Relaxed point defects in ScAlB2O6 (R-3)

Each is one defect in a periodic cell, named by the atoms that it adds and removes. Nearby atoms may have rearranged, and its site needn't be the most stable one. Unless it was free, the lattice is the bulk crystal's, which may come from another functional.

One O vacancy (Al13B26O77Sc13), relaxed in r2SCAN:
129
Lattice="-9.2052 2.6573 -4.8648 -6.9039 -6.6433 4.8648 -2.3013 9.3006 4.8648" pbc="T T T"
Al -11.504 1.349 -2.43
Al -6.929 1.349 -2.427
Al -9.19 5.282 -2.449
B -11.501 -1.316 -1.324
O -12.106 -0.078 -1.294
O -7.524 -0.08 -1.299
O -5.389 1.525 -1.294
O -9.988 1.619 -1.303
O -12.439 2.586 -1.303
O -7.883 2.629 -1.303
B -4.611 2.662 -1.325
B -9.268 2.822 -1.332
O -7.676 5.486 -1.306
O -10.122 6.485 -1.281
B -11.497 6.606 -1.32
Sc -13.811 0.003 -0.007
Sc -4.605 0.003 -0.004
Sc -9.219 0.062 -0.017
Sc -11.434 3.949 -0.014
Sc -6.917 3.976 -0.006
Sc -9.207 7.971 0.003
O -13.202 -3.888 1.303
B -13.805 -2.653 1.314
O -15.179 -2.561 1.262
O -10.582 -2.564 1.297
B -9.207 -2.642 1.316
O -5.974 -2.563 1.296
O -13.043 -1.509 1.296
O -8.446 -1.496 1.284
O -3.837 -1.506 1.299
O -15.498 0.087 1.297
O -10.899 0.093 1.304
O -6.294 0.099 1.297
O -1.697 0.1 1.286
B -11.512 1.323 1.34
B -6.902 1.333 1.331
B -2.307 1.33 1.322
O -12.883 1.416 1.301
O -8.275 1.427 1.308
O -3.678 1.424 1.292
O -15.343 2.469 1.297
O -10.744 2.466 1.325
O -6.14 2.479 1.303
O -1.534 2.469 1.312
O -13.178 4.075 1.281
O -8.612 4.082 1.298
O -3.994 4.079 1.304
B -13.791 5.307 1.313
B -9.211 5.321 1.329
B -4.607 5.312 1.328
O -10.583 5.408 1.298
O -5.979 5.406 1.298
O -13.038 6.462 1.297
O -8.442 6.461 1.3
O -10.899 8.072 1.299
O -6.303 8.071 1.299
B -11.507 9.307 1.328
O -12.88 9.399 1.308
O -8.287 9.397 1.299
O -10.745 10.452 1.296
Al -11.508 -1.33 2.432
Al -6.909 -1.323 2.425
Al -13.804 2.66 2.426
Al -9.204 2.659 2.446
Al -4.603 2.656 2.435
Al -11.509 6.65 2.434
Al -6.906 6.646 2.432
B -6.903 -3.983 3.532
B -13.817 -0.005 3.535
B -9.206 0 3.542
B -4.608 0.011 3.538
B -16.106 3.984 3.535
B -11.51 3.989 3.541
B -6.9 3.991 3.541
B -9.213 7.984 3.539
B -4.605 7.969 3.537
O -7.67 -5.126 3.562
O -10.141 -4.079 3.567
O -5.529 -4.072 3.554
O -12.117 -2.745 3.567
O -7.514 -2.748 3.562
O -9.972 -1.145 3.569
O -5.366 -1.139 3.563
O -12.443 -0.092 3.565
O -7.833 -0.09 3.567
O -14.425 1.229 3.563
O -9.814 1.235 3.575
O -5.225 1.239 3.56
O -16.872 2.839 3.565
O -12.274 2.843 3.57
O -7.666 2.847 3.569
O -3.057 2.806 3.567
O -14.732 3.895 3.56
O -10.136 3.9 3.57
O -5.526 3.902 3.57
O -16.713 5.22 3.561
O -12.118 5.224 3.566
O -7.514 5.224 3.564
O -2.886 5.192 3.571
O -14.569 6.84 3.566
O -9.972 6.836 3.561
O -5.371 6.827 3.566
O -12.429 7.899 3.566
O -7.839 7.893 3.564
O -3.231 7.869 3.566
O -5.209 9.206 3.562
Sc -9.208 -2.658 4.864
Sc -11.513 1.326 4.869
Sc -6.904 1.33 4.868
Sc -13.809 5.319 4.864
Sc -9.207 5.322 4.865
Sc -4.592 5.316 4.868
B -6.9 -1.335 6.192
O -8.275 -1.248 6.171
O -10.742 -0.188 6.169
O -8.598 1.42 6.166
B -13.818 2.663 6.192
O -10.579 2.749 6.163
B -9.205 2.656 6.189
O -5.963 2.742 6.161
O -13.049 3.806 6.166
O -8.437 3.8 6.159
O -10.899 5.42 6.161
O -6.291 5.413 6.161
B -6.901 6.648 6.189
Al -9.203 -0.01 7.298
Al -11.509 3.991 7.293
Al -6.896 3.986 7.291
Sc -9.208 2.653 9.719
